Relaxed structures from a DFT study of the etch step (*O)3SiF + NH3(g) → (*O)2SiF(NH2) + *OH (NH3 breaking the Si-O back bond) on α-cristobalite SiO2(101) with 4.9 single silanols per nm²

They can include metastable forms, forms that only their symmetry keeps from distorting, and reference structures, such as a clean host or a free molecule. Many lattices were held, and may come from another functional. Learned potentials proposed many of the starting structures, and made any amorphous part.

A slab (1 F, 18 H, 1 N, 63 O and 32 Si atoms), relaxed in r2SCAN+rVV10 with the first 40 atoms held:
115
Lattice="12.8567 0 0 -2.0524 12.6918 0 0 0 25" pbc="T T F"
H 7.08 2.814 6
H 3.353 5.987 6
H -0.375 9.16 6
H 8.755 12.333 6
H 1.73 0.184 6.474
H 10.859 3.357 6.474
H 7.132 6.53 6.474
H 3.405 9.703 6.474
O 5.86 1.102 7.332
O 2.133 4.275 7.332
O 11.262 7.448 7.332
O 7.535 10.621 7.332
Si 6.589 2.542 7.355
Si 2.862 5.715 7.355
Si -0.866 8.888 7.355
Si 8.264 12.061 7.355
Si 2.254 0.295 7.843
O 9.267 0.518 7.774
Si 11.383 3.467 7.843
O 5.539 3.691 7.774
Si 7.656 6.64 7.843
O 1.812 6.864 7.774
Si 3.929 9.813 7.843
O 10.941 10.037 7.774
O 0 2.816 7.898
O 9.129 5.989 7.898
O 5.402 9.162 7.898
O 1.675 12.335 7.898
Si 5.232 0.017 8.345
O 2.383 1.84 8.29
Si 1.505 3.19 8.345
O 11.512 5.013 8.29
Si 10.634 6.363 8.345
O 7.785 8.186 8.29
Si 6.907 9.536 8.345
O 4.058 11.358 8.29
O 7.806 2.577 8.414
O 4.078 5.75 8.414
O 0.351 8.923 8.414
O 9.481 12.096 8.414
Si 9.104 1.722 8.841
Si 5.38 4.892 8.848
O 10.411 2.672 8.868
O 6.68 5.85 8.865
Si 1.652 8.063 8.865
O 2.952 9.024 8.863
Si 10.776 11.238 8.852
O -0.773 12.19 8.868
O 5.261 0.638 9.835
O 1.537 3.799 9.842
O 10.672 7.017 9.816
O 6.909 10.18 9.827
O 8.878 1.144 10.329
O 5.214 4.288 10.338
O 10.525 10.686 10.349
O 1.488 7.49 10.366
O 9.214 5.331 11.19
Si 9.993 6.75 11.248
Si 4.592 0.421 11.283
O 0.113 2.133 11.293
Si 0.892 3.555 11.297
O 5.453 8.55 11.28
Si 6.262 9.948 11.285
O 1.711 11.727 11.295
O 3.599 1.657 11.596
O -0.143 4.75 11.622
O 8.962 7.945 11.584
O 5.268 11.171 11.647
Si 9.417 1.362 11.835
Si 5.716 4.543 11.857
Si 1.946 7.703 11.919
Si 11.046 10.829 11.874
O 10.865 0.674 12.005
O -0.34 10.193 11.994
O 7.178 3.911 12.127
O 9.584 2.924 12.207
O 5.833 6.114 12.175
O 3.419 7.084 12.157
O 2.047 9.281 12.248
Si 8.73 4.291 12.341
O -1.686 12.38 12.339
O 5.751 0.429 12.418
Si 12.389 1.072 12.364
O 2.048 3.569 12.434
O 11.14 6.748 12.385
Si 4.966 7.464 12.39
O 7.444 9.953 12.388
Si 1.174 10.624 12.365
Si -0.385 5.899 12.745
Si 8.739 9.056 12.743
O 8.364 0.645 12.828
Si 3.416 2.77 12.758
O 4.662 3.797 12.834
O 0.873 6.894 12.816
O 10.026 10.031 12.845
Si 5.061 12.326 12.751
O 12.525 1.809 13.814
O 8.975 4.972 13.803
O 5.215 8.042 13.885
O 1.306 11.214 13.872
H 1.184 12.159 14.016
H 9.895 4.961 14.113
O 3.28 1.985 14.182
O -0.752 5.183 14.166
H 6.134 8.19 14.152
O 8.378 8.32 14.151
F 4.91 11.684 14.181
H -0.324 4.337 14.344
H 8.71 7.423 14.279
H 12.511 1.254 14.598
H 3.892 2.244 14.875
H 3.434 8.471 15.102
N 2.422 8.459 15.187
H 2.116 9.428 15.183
H 2.199 8.079 16.1

A slab (1 F, 18 H, 1 N, 63 O and 32 Si atoms), relaxed in r2SCAN+rVV10 with the first 40 atoms held:
115
Lattice="12.8567 0 0 -2.0524 12.6918 0 0 0 25" pbc="T T F"
H 7.08 2.814 6
H 3.353 5.987 6
H -0.375 9.16 6
H 8.755 12.333 6
H 1.73 0.184 6.474
H 10.859 3.357 6.474
H 7.132 6.53 6.474
H 3.405 9.703 6.474
O 5.86 1.102 7.332
O 2.133 4.275 7.332
O 11.262 7.448 7.332
O 7.535 10.621 7.332
Si 6.589 2.542 7.355
Si 2.862 5.715 7.355
Si -0.866 8.888 7.355
Si 8.264 12.061 7.355
Si 2.254 0.295 7.843
O 9.267 0.518 7.774
Si 11.383 3.467 7.843
O 5.539 3.691 7.774
Si 7.656 6.64 7.843
O 1.812 6.864 7.774
Si 3.929 9.813 7.843
O 10.941 10.037 7.774
O 0 2.816 7.898
O 9.129 5.989 7.898
O 5.402 9.162 7.898
O 1.675 12.335 7.898
Si 5.232 0.017 8.345
O 2.383 1.84 8.29
Si 1.505 3.19 8.345
O 11.512 5.013 8.29
Si 10.634 6.363 8.345
O 7.785 8.186 8.29
Si 6.907 9.536 8.345
O 4.058 11.358 8.29
O 7.806 2.577 8.414
O 4.078 5.75 8.414
O 0.351 8.923 8.414
O 9.481 12.096 8.414
Si 9.103 1.719 8.844
Si 5.382 4.891 8.843
Si 10.77 11.239 8.848
O 10.41 2.672 8.864
O 6.679 5.853 8.866
Si 1.653 8.067 8.856
O 2.954 9.023 8.867
O -0.772 12.183 8.871
O 5.283 0.618 9.843
O 1.546 3.785 9.848
O 10.694 7.011 9.818
O 6.903 10.176 9.833
O 8.871 1.128 10.314
O 5.211 4.273 10.324
O 10.478 10.682 10.337
O 1.49 7.507 10.369
O 9.276 5.277 11.176
Si 10.027 6.707 11.248
Si 4.631 0.396 11.3
O 0.133 2.1 11.3
Si 0.915 3.519 11.307
O 5.414 8.629 11.326
Si 6.281 10.015 11.315
O 1.73 11.697 11.269
O 3.625 1.636 11.584
O -0.102 4.73 11.639
O 8.977 7.881 11.594
Si 9.386 1.297 11.835
Si 5.73 4.532 11.833
O 5.393 11.267 11.752
Si 1.943 7.702 11.912
O -0.367 10.168 11.905
Si 11.011 10.808 11.855
O 10.859 0.626 11.963
O 7.196 3.92 12.098
O 5.831 6.118 12.113
O 9.591 2.87 12.198
O 3.426 7.138 12.2
Si 8.76 4.243 12.323
O 1.997 9.276 12.325
Si 1.111 10.636 12.323
O -1.699 12.348 12.345
Si 12.363 1.042 12.351
O 2.066 3.527 12.448
O 11.18 6.724 12.385
Si 4.997 7.471 12.379
O 7.475 9.896 12.406
O 5.716 0.388 12.485
Si 8.758 8.994 12.748
O 8.364 0.603 12.824
Si 3.449 2.742 12.756
O 4.681 3.791 12.816
Si -0.355 5.871 12.759
O 0.905 6.884 12.844
O 10.046 9.971 12.846
Si 4.996 12.297 13.04
H 3.645 10.117 13.099
O 12.478 1.785 13.802
O 8.994 4.945 13.781
N 4.109 10.701 13.795
O 1.192 11.25 13.831
O 5.296 7.982 13.9
H 0.935 12.173 13.955
H 9.901 4.897 14.119
O 3.314 1.992 14.198
O -0.704 5.166 14.186
H 6.23 7.967 14.164
O 8.406 8.243 14.155
H 8.76 7.352 14.27
H 4.765 10.078 14.269
H -0.289 4.311 14.354
H 3.4 10.976 14.471
H 12.205 1.288 14.577
F 5.012 12.68 14.64
H 4.121 1.963 14.721

A slab (1 F, 18 H, 1 N, 63 O and 32 Si atoms), relaxed in r2SCAN+rVV10 with the first 40 atoms held:
115
Lattice="12.8567 0 0 -2.0524 12.6918 0 0 0 25" pbc="T T F"
H 7.08 2.814 6
H 3.353 5.987 6
H -0.375 9.16 6
H 8.755 12.333 6
H 1.73 0.184 6.474
H 10.859 3.357 6.474
H 7.132 6.53 6.474
H 3.405 9.703 6.474
O 5.86 1.102 7.332
O 2.133 4.275 7.332
O 11.262 7.448 7.332
O 7.535 10.621 7.332
Si 6.589 2.542 7.355
Si 2.862 5.715 7.355
Si -0.866 8.888 7.355
Si 8.264 12.061 7.355
Si 2.254 0.295 7.843
O 9.267 0.518 7.774
Si 11.383 3.467 7.843
O 5.539 3.691 7.774
Si 7.656 6.64 7.843
O 1.812 6.864 7.774
Si 3.929 9.813 7.843
O 10.941 10.037 7.774
O 0 2.816 7.898
O 9.129 5.989 7.898
O 5.402 9.162 7.898
O 1.675 12.335 7.898
Si 5.232 0.017 8.345
O 2.383 1.84 8.29
Si 1.505 3.19 8.345
O 11.512 5.013 8.29
Si 10.634 6.363 8.345
O 7.785 8.186 8.29
Si 6.907 9.536 8.345
O 4.058 11.358 8.29
O 7.806 2.577 8.414
O 4.078 5.75 8.414
O 0.351 8.923 8.414
O 9.481 12.096 8.414
Si 9.101 1.718 8.846
Si 5.382 4.892 8.843
O 10.41 2.67 8.866
O 6.681 5.852 8.866
Si 1.652 8.067 8.853
O 2.953 9.022 8.867
Si 10.776 11.239 8.85
O -0.774 12.19 8.869
O 5.277 0.633 9.829
O 1.561 3.79 9.849
O 10.682 6.998 9.826
O 6.87 10.212 9.821
O 8.861 1.126 10.32
O 5.213 4.285 10.329
O 10.546 10.667 10.346
O 1.472 7.497 10.359
O 9.349 5.21 11.205
O 5.465 8.546 11.23
O 1.716 11.665 11.224
Si 4.621 0.361 11.27
O 0.202 2.076 11.297
Si 0.958 3.507 11.317
Si 10.046 6.67 11.267
Si 6.234 9.991 11.296
O 3.617 1.596 11.584
O 8.972 7.819 11.629
O -0.074 4.7 11.669
Si 9.434 1.224 11.826
Si 5.756 4.506 11.836
O 5.251 11.144 11.807
O 10.93 0.606 11.876
Si 1.971 7.675 11.889
Si 11.058 10.781 11.874
O -0.321 10.145 12.01
O 7.224 3.889 12.066
O 3.448 7.064 12.114
O 5.862 6.084 12.169
Si 12.415 1.018 12.333
O 9.574 2.783 12.268
Si 8.784 4.186 12.34
Si 5.003 7.44 12.313
O 2.075 9.239 12.309
Si 1.195 10.594 12.322
O 5.727 0.334 12.423
O 11.216 6.714 12.385
O 7.464 9.889 12.356
O -1.656 12.322 12.368
O 2.11 3.514 12.459
Si 8.74 8.987 12.727
O 8.508 0.377 12.805
Si 3.481 2.704 12.758
O 4.725 3.737 12.814
Si -0.322 5.862 12.77
O 0.943 6.868 12.843
O 10.044 9.947 12.822
Si 5.01 12.314 13.055
O 12.478 1.762 13.786
O 8.991 4.894 13.799
O 5.246 8.052 13.816
O 1.414 11.218 13.821
H 4.689 9.88 13.914
H 1.161 12.14 13.966
H 9.896 4.866 14.144
H 6.173 8.047 14.108
O 3.371 1.947 14.201
O -0.672 5.177 14.209
O 8.355 8.29 14.157
N 4.426 10.84 14.169
H 3.397 10.889 14.172
H 8.718 7.409 14.312
H -0.256 4.325 14.384
F 6.905 0.426 14.517
H 12.256 1.24 14.561
H 4.201 1.908 14.689
H 4.713 11.013 15.129

A slab (1 F, 18 H, 1 N, 63 O and 32 Si atoms), relaxed in r2SCAN+rVV10 with the first 40 atoms held:
115
Lattice="12.8567 0 0 -2.0524 12.6918 0 0 0 25" pbc="T T F"
H 7.08 2.814 6
H 3.353 5.987 6
H -0.375 9.16 6
H 8.755 12.333 6
H 1.73 0.184 6.474
H 10.859 3.357 6.474
H 7.132 6.53 6.474
H 3.405 9.703 6.474
O 5.86 1.102 7.332
O 2.133 4.275 7.332
O 11.262 7.448 7.332
O 7.535 10.621 7.332
Si 6.589 2.542 7.355
Si 2.862 5.715 7.355
Si -0.866 8.888 7.355
Si 8.264 12.061 7.355
Si 2.254 0.295 7.843
O 9.267 0.518 7.774
Si 11.383 3.467 7.843
O 5.539 3.691 7.774
Si 7.656 6.64 7.843
O 1.812 6.864 7.774
Si 3.929 9.813 7.843
O 10.941 10.037 7.774
O 0 2.816 7.898
O 9.129 5.989 7.898
O 5.402 9.162 7.898
O 1.675 12.335 7.898
Si 5.232 0.017 8.345
O 2.383 1.84 8.29
Si 1.505 3.19 8.345
O 11.512 5.013 8.29
Si 10.634 6.363 8.345
O 7.785 8.186 8.29
Si 6.907 9.536 8.345
O 4.058 11.358 8.29
O 7.806 2.577 8.414
O 4.078 5.75 8.414
O 0.351 8.923 8.414
O 9.481 12.096 8.414
Si 5.382 4.893 8.849
Si 9.099 1.716 8.851
O 10.408 2.668 8.866
O 6.683 5.846 8.864
Si 1.652 8.068 8.858
O 2.956 9.019 8.865
Si 10.778 11.24 8.852
O -0.771 12.191 8.869
O 5.258 0.66 9.824
O 1.531 3.789 9.846
O 10.671 7.016 9.819
O 6.925 10.175 9.821
O 8.863 1.146 10.346
O 5.208 4.301 10.342
O 1.458 7.528 10.371
O 10.559 10.695 10.358
O 9.171 5.392 11.222
O 5.659 8.33 11.207
Si 6.243 9.851 11.246
Si 4.572 0.45 11.257
O 0.007 2.171 11.276
Si 0.853 3.555 11.287
Si 9.995 6.786 11.26
O 1.819 11.688 11.32
O 3.441 1.594 11.497
O 5.063 10.904 11.529
O -0.136 4.791 11.596
O 8.995 8.003 11.595
Si 9.375 1.395 11.854
Si 5.694 4.46 11.878
Si 1.952 7.709 11.907
Si 11.05 10.882 11.888
O 10.802 0.669 12.07
O 9.614 2.97 12.146
O 7.177 3.853 12.111
O 3.436 7.11 12.094
O -0.322 10.282 12.063
Si 8.715 4.301 12.335
O 5.776 5.993 12.342
O -1.709 12.441 12.333
O 5.667 0.703 12.411
Si 12.327 1.108 12.37
O 1.99 3.523 12.445
O 11.16 6.773 12.387
Si 5 7.408 12.368
O 2.023 9.258 12.364
O 7.408 9.975 12.379
Si 1.215 10.649 12.411
H 4.833 10.989 12.488
Si 3.345 2.674 12.705
Si -0.373 5.911 12.742
Si 8.726 9.117 12.74
O 4.632 3.645 12.785
O 0.91 6.889 12.843
O 8.317 0.788 12.913
O 10.012 10.099 12.853
Si 6.839 0.551 13.49
O 12.49 1.862 13.812
O 8.94 4.939 13.818
O 5.173 8.121 13.818
O 1.407 11.29 13.899
H 1.127 12.208 14.021
O 3.241 1.864 14.124
H 9.857 4.925 14.133
H 6.084 8.204 14.133
N 4.674 11.674 14.139
O -0.731 5.176 14.155
O 8.371 8.394 14.159
H -0.338 4.306 14.296
H 8.761 7.529 14.33
H 3.77 11.352 14.469
H 12.559 1.313 14.596
F 6.556 1.678 14.579
H 3.965 2.046 14.732
H 5.426 11.281 14.688

A slab (1 F, 18 H, 1 N, 63 O and 32 Si atoms), relaxed in r2SCAN+rVV10 with the first 40 atoms held:
115
Lattice="12.8567 0 0 -2.0524 12.6918 0 0 0 25" pbc="T T F"
H 7.08 2.814 6
H 3.353 5.987 6
H -0.375 9.16 6
H 8.755 12.333 6
H 1.73 0.184 6.474
H 10.859 3.357 6.474
H 7.132 6.53 6.474
H 3.405 9.703 6.474
O 5.86 1.102 7.332
O 2.133 4.275 7.332
O 11.262 7.448 7.332
O 7.535 10.621 7.332
Si 6.589 2.542 7.355
Si 2.862 5.715 7.355
Si -0.866 8.888 7.355
Si 8.264 12.061 7.355
Si 2.254 0.295 7.843
O 9.267 0.518 7.774
Si 11.383 3.467 7.843
O 5.539 3.691 7.774
Si 7.656 6.64 7.843
O 1.812 6.864 7.774
Si 3.929 9.813 7.843
O 10.941 10.037 7.774
O 0 2.816 7.898
O 9.129 5.989 7.898
O 5.402 9.162 7.898
O 1.675 12.335 7.898
Si 5.232 0.017 8.345
O 2.383 1.84 8.29
Si 1.505 3.19 8.345
O 11.512 5.013 8.29
Si 10.634 6.363 8.345
O 7.785 8.186 8.29
Si 6.907 9.536 8.345
O 4.058 11.358 8.29
O 7.806 2.577 8.414
O 4.078 5.75 8.414
O 0.351 8.923 8.414
O 9.481 12.096 8.414
Si 9.109 1.723 8.846
O 10.409 2.679 8.865
Si 5.377 4.891 8.856
O 6.68 5.848 8.866
Si 1.649 8.066 8.855
O 2.956 9.017 8.867
Si 10.777 11.237 8.853
O -0.773 12.19 8.866
O 5.275 0.635 9.833
O 1.54 3.832 9.824
O 10.667 7.01 9.82
O 6.9 10.158 9.838
O 8.936 1.153 10.348
O 10.54 10.671 10.345
O 5.185 4.312 10.354
O 1.437 7.505 10.356
O 0.11 2.134 11.22
O 9.166 5.357 11.2
O 1.755 11.651 11.233
Si 4.59 0.372 11.267
Si 0.877 3.562 11.264
Si 9.979 6.759 11.25
O 5.474 8.51 11.315
Si 6.266 9.923 11.301
O 3.57 1.586 11.575
O -0.157 4.755 11.602
O 8.972 7.972 11.586
O 5.26 11.139 11.661
Si 9.429 1.399 11.871
Si 5.652 4.505 11.895
Si 1.904 7.694 11.896
Si 11.062 10.848 11.869
O -0.327 10.21 12.018
O 10.887 0.769 12.138
O 7.135 3.911 12.135
O 3.374 7.062 12.111
O 9.545 2.966 12.238
O 5.75 6.069 12.288
O 2.028 9.245 12.328
O -1.662 12.409 12.273
O 5.744 0.407 12.409
Si 12.443 1.111 12.372
O 2.034 3.575 12.397
Si 8.676 4.322 12.353
O 11.13 6.74 12.387
Si 4.91 7.443 12.405
O 7.443 9.953 12.406
Si 1.193 10.637 12.383
Si 3.346 2.688 12.742
Si -0.403 5.88 12.743
Si 5.063 12.322 12.739
O 8.358 0.645 12.817
O 4.616 3.69 12.836
O 0.859 6.887 12.837
Si 8.756 9.075 12.756
O 10.03 10.067 12.844
O -0.175 1.815 13.825
O 8.905 5.026 13.809
O 1.352 11.367 13.809
O 5.033 8.075 13.901
O 3.01 1.92 14.139
H 9.813 4.982 14.147
H 3.287 0.992 14.202
H 0.733 1.765 14.161
O -0.753 5.151 14.159
H 8.699 7.408 14.25
H 5.928 8.237 14.229
O 8.425 8.329 14.163
F 4.923 11.685 14.18
H -0.416 4.254 14.284
H 1.92 10.859 14.501
H 3.496 9.4 14.919
N 2.906 10.019 15.474
H 3.535 10.658 15.949
H 2.45 9.451 16.18

A slab (1 F, 18 H, 1 N, 63 O and 32 Si atoms), relaxed in r2SCAN+rVV10 with the first 40 atoms held:
115
Lattice="12.8567 0 0 -2.0524 12.6918 0 0 0 25" pbc="T T F"
H 7.08 2.814 6
H 3.353 5.987 6
H -0.375 9.16 6
H 8.755 12.333 6
H 1.73 0.184 6.474
H 10.859 3.357 6.474
H 7.132 6.53 6.474
H 3.405 9.703 6.474
O 5.86 1.102 7.332
O 2.133 4.275 7.332
O 11.262 7.448 7.332
O 7.535 10.621 7.332
Si 6.589 2.542 7.355
Si 2.862 5.715 7.355
Si -0.866 8.888 7.355
Si 8.264 12.061 7.355
Si 2.254 0.295 7.843
O 9.267 0.518 7.774
Si 11.383 3.467 7.843
O 5.539 3.691 7.774
Si 7.656 6.64 7.843
O 1.812 6.864 7.774
Si 3.929 9.813 7.843
O 10.941 10.037 7.774
O 0 2.816 7.898
O 9.129 5.989 7.898
O 5.402 9.162 7.898
O 1.675 12.335 7.898
Si 5.232 0.017 8.345
O 2.383 1.84 8.29
Si 1.505 3.19 8.345
O 11.512 5.013 8.29
Si 10.634 6.363 8.345
O 7.785 8.186 8.29
Si 6.907 9.536 8.345
O 4.058 11.358 8.29
O 7.806 2.577 8.414
O 4.078 5.75 8.414
O 0.351 8.923 8.414
O 9.481 12.096 8.414
Si 9.112 1.723 8.849
Si 10.777 11.238 8.85
O 10.409 2.681 8.865
Si 5.378 4.891 8.855
O 6.68 5.849 8.864
Si 1.649 8.062 8.851
O 2.951 9.022 8.868
O -0.771 12.188 8.868
O 5.222 0.619 9.849
O 1.533 3.863 9.803
O 10.676 7.02 9.815
O 6.909 10.168 9.833
O 5.202 4.301 10.349
O 1.443 7.466 10.338
O 10.54 10.665 10.34
O 8.965 1.156 10.356
O 0.17 2.143 11.224
Si 0.884 3.599 11.248
O 9.179 5.376 11.197
Si 9.99 6.777 11.247
Si 4.597 0.45 11.328
O 5.446 8.557 11.308
Si 6.269 9.948 11.297
O 1.757 11.729 11.418
O -0.189 4.763 11.578
O 8.983 7.992 11.577
O 5.288 11.188 11.648
O 3.608 1.676 11.661
Si 9.48 1.416 11.873
Si 5.685 4.54 11.88
Si 1.931 7.653 11.87
Si 11.064 10.846 11.86
O -0.331 10.176 12.008
O 7.158 3.92 12.134
O 3.402 7.035 12.088
O 10.942 0.804 12.153
O 9.576 2.986 12.226
O 5.819 6.116 12.205
Si 8.698 4.336 12.348
O 2.043 9.219 12.254
O -1.625 12.403 12.254
O 5.806 0.483 12.414
Si 12.508 1.123 12.381
O 2.052 3.692 12.353
O 11.14 6.765 12.386
Si 4.931 7.455 12.389
O 7.446 9.96 12.405
Si 1.186 10.577 12.392
Si -0.402 5.885 12.73
Si 5.106 12.361 12.734
O 8.419 0.661 12.834
Si 3.344 2.819 12.799
O 0.877 6.873 12.823
Si 8.76 9.084 12.754
O 10.032 10.083 12.846
O 4.645 3.79 12.862
O -0.071 1.806 13.832
O 8.931 5.034 13.806
O 5.049 8.037 13.894
O 1.313 11.154 13.915
H 0.86 1.82 14.121
H 9.841 4.993 14.138
O -0.756 5.161 14.147
O 2.93 2.187 14.216
H 8.692 7.4 14.227
H 5.93 8.236 14.232
O 8.452 8.333 14.162
F 4.928 11.727 14.173
H -0.364 4.294 14.309
H 1.081 10.535 14.613
H 3.617 1.648 14.751
H 2.683 12.548 15.033
N 4.72 0.749 15.52
H 5.663 1.122 15.489
H 4.504 0.563 16.494

A slab (1 F, 18 H, 1 N, 63 O and 32 Si atoms), relaxed in r2SCAN+rVV10 with the first 40 atoms held:
115
Lattice="12.8567 0 0 -2.0524 12.6918 0 0 0 25" pbc="T T F"
H 7.08 2.814 6
H 3.353 5.987 6
H -0.375 9.16 6
H 8.755 12.333 6
H 1.73 0.184 6.474
H 10.859 3.357 6.474
H 7.132 6.53 6.474
H 3.405 9.703 6.474
O 5.86 1.102 7.332
O 2.133 4.275 7.332
O 11.262 7.448 7.332
O 7.535 10.621 7.332
Si 6.589 2.542 7.355
Si 2.862 5.715 7.355
Si -0.866 8.888 7.355
Si 8.264 12.061 7.355
Si 2.254 0.295 7.843
O 9.267 0.518 7.774
Si 11.383 3.467 7.843
O 5.539 3.691 7.774
Si 7.656 6.64 7.843
O 1.812 6.864 7.774
Si 3.929 9.813 7.843
O 10.941 10.037 7.774
O 0 2.816 7.898
O 9.129 5.989 7.898
O 5.402 9.162 7.898
O 1.675 12.335 7.898
Si 5.232 0.017 8.345
O 2.383 1.84 8.29
Si 1.505 3.19 8.345
O 11.512 5.013 8.29
Si 10.634 6.363 8.345
O 7.785 8.186 8.29
Si 6.907 9.536 8.345
O 4.058 11.358 8.29
O 7.806 2.577 8.414
O 4.078 5.75 8.414
O 0.351 8.923 8.414
O 9.481 12.096 8.414
Si 9.107 1.721 8.845
Si 5.376 4.891 8.849
O 10.41 2.676 8.866
O 6.681 5.844 8.866
Si 1.651 8.065 8.855
O 2.952 9.024 8.867
Si 10.777 11.239 8.851
O -0.771 12.189 8.867
O 5.266 0.64 9.836
O 1.56 3.828 9.825
O 10.66 6.997 9.83
O 6.902 10.176 9.827
O 8.922 1.135 10.337
O 5.169 4.283 10.331
O 10.55 10.683 10.35
O 1.465 7.494 10.355
O 0.157 2.101 11.205
Si 4.637 0.374 11.291
Si 0.908 3.536 11.264
O 9.236 5.344 11.278
Si 10.03 6.755 11.297
O 5.52 8.496 11.297
Si 6.304 9.907 11.302
O 1.818 11.641 11.287
O 3.59 1.554 11.649
O -0.132 4.714 11.62
O 9.033 7.966 11.661
O 5.281 11.108 11.693
Si 9.463 1.361 11.845
Si 5.718 4.492 11.841
Si 1.982 7.644 11.885
Si 11.101 10.838 11.863
O 10.924 0.707 12.047
O 7.176 3.824 12.013
O -0.285 10.186 11.969
O 3.458 7.031 12.075
O 9.599 2.922 12.217
O 5.852 6.049 12.206
Si 12.462 1.078 12.338
O 2.077 9.201 12.331
O -1.594 12.397 12.292
O 5.805 0.414 12.412
O 2.066 3.536 12.398
Si 8.694 4.26 12.357
O 11.217 6.729 12.397
Si 5.004 7.414 12.406
O 7.506 9.964 12.371
Si 1.231 10.571 12.357
O 8.421 0.606 12.823
Si 3.416 2.723 12.752
O 4.681 3.717 12.828
Si -0.332 5.85 12.763
O 0.949 6.836 12.834
Si 8.806 9.1 12.805
Si 5.11 12.304 12.756
O 10.099 10.073 12.865
O -0.243 1.801 13.797
O 8.738 4.852 13.862
O 5.288 7.952 13.887
O 1.39 11.162 13.869
H 1.203 12.094 14.026
H 0.619 1.719 14.222
O 3.183 1.98 14.196
H -0.51 4.17 14.215
O -0.601 5.131 14.195
H 9.568 5.208 14.199
F 4.933 11.703 14.209
O 8.578 8.459 14.269
H 7.68 8.139 14.434
H 4.605 8.499 14.419
H 3.676 2.323 14.946
H 2.967 9.977 14.852
N 3.595 9.357 15.359
H 4.17 9.947 15.95
H 3.022 8.781 15.966

A slab (1 F, 18 H, 1 N, 63 O and 32 Si atoms), relaxed in r2SCAN+rVV10 with the first 40 atoms held:
115
Lattice="12.8567 0 0 -2.0524 12.6918 0 0 0 25" pbc="T T F"
H 7.08 2.814 6
H 3.353 5.987 6
H -0.375 9.16 6
H 8.755 12.333 6
H 1.73 0.184 6.474
H 10.859 3.357 6.474
H 7.132 6.53 6.474
H 3.405 9.703 6.474
O 5.86 1.102 7.332
O 2.133 4.275 7.332
O 11.262 7.448 7.332
O 7.535 10.621 7.332
Si 6.589 2.542 7.355
Si 2.862 5.715 7.355
Si -0.866 8.888 7.355
Si 8.264 12.061 7.355
Si 2.254 0.295 7.843
O 9.267 0.518 7.774
Si 11.383 3.467 7.843
O 5.539 3.691 7.774
Si 7.656 6.64 7.843
O 1.812 6.864 7.774
Si 3.929 9.813 7.843
O 10.941 10.037 7.774
O 0 2.816 7.898
O 9.129 5.989 7.898
O 5.402 9.162 7.898
O 1.675 12.335 7.898
Si 5.232 0.017 8.345
O 2.383 1.84 8.29
Si 1.505 3.19 8.345
O 11.512 5.013 8.29
Si 10.634 6.363 8.345
O 7.785 8.186 8.29
Si 6.907 9.536 8.345
O 4.058 11.358 8.29
O 7.806 2.577 8.414
O 4.078 5.75 8.414
O 0.351 8.923 8.414
O 9.481 12.096 8.414
Si 9.111 1.722 8.847
Si 10.775 11.239 8.847
O 10.409 2.68 8.865
Si 5.378 4.89 8.856
O 6.68 5.847 8.865
Si 1.65 8.065 8.858
O 2.954 9.021 8.866
O -0.771 12.186 8.869
O 5.259 0.631 9.839
O 1.536 3.837 9.819
O 10.673 7.014 9.818
O 6.906 10.16 9.836
O 5.194 4.294 10.348
O 10.504 10.677 10.336
O 8.959 1.146 10.35
O 1.452 7.511 10.363
O 0.153 2.107 11.225
O 9.196 5.339 11.191
Si 4.601 0.387 11.29
Si 0.889 3.553 11.263
Si 9.995 6.748 11.25
O 5.491 8.504 11.312
Si 6.282 9.913 11.303
O 1.777 11.654 11.283
O 3.582 1.589 11.628
O -0.167 4.727 11.608
O 8.978 7.951 11.593
O 5.279 11.131 11.669
Si 11.056 10.823 11.847
Si 9.464 1.385 11.871
Si 5.677 4.496 11.884
Si 1.929 7.676 11.906
O -0.333 10.165 11.925
O 10.924 0.758 12.146
O 7.16 3.894 12.117
O 3.402 7.061 12.111
O 9.573 2.951 12.239
Si 8.7 4.307 12.344
O 5.783 6.061 12.253
O -1.627 12.375 12.286
O 5.775 0.412 12.413
Si 12.485 1.09 12.381
O 2.052 3.593 12.381
O 11.149 6.735 12.382
Si 4.942 7.433 12.411
O 2.026 9.231 12.351
O 7.465 9.945 12.403
Si 1.166 10.591 12.352
Si -0.392 5.865 12.743
Si 5.089 12.316 12.741
O 8.393 0.631 12.819
Si 3.356 2.717 12.785
O 4.652 3.692 12.844
O 0.883 6.853 12.83
Si 8.767 9.056 12.761
O 10.048 10.044 12.843
O -0.114 1.781 13.835
O 8.923 5.011 13.801
O 1.226 11.243 13.845
O 5.086 8.035 13.905
H 0.744 12.072 13.954
H 0.812 1.803 14.131
H 9.833 4.975 14.136
O 2.977 2.016 14.186
O -0.759 5.151 14.162
H 5.974 8.216 14.236
O 8.444 8.32 14.172
F 4.925 11.707 14.192
H -0.376 4.282 14.33
H 8.703 7.394 14.257
H 3.681 1.522 14.75
H 2.74 12.391 15.218
N 4.71 0.631 15.619
H 5.648 1.018 15.647
H 4.408 0.518 16.581
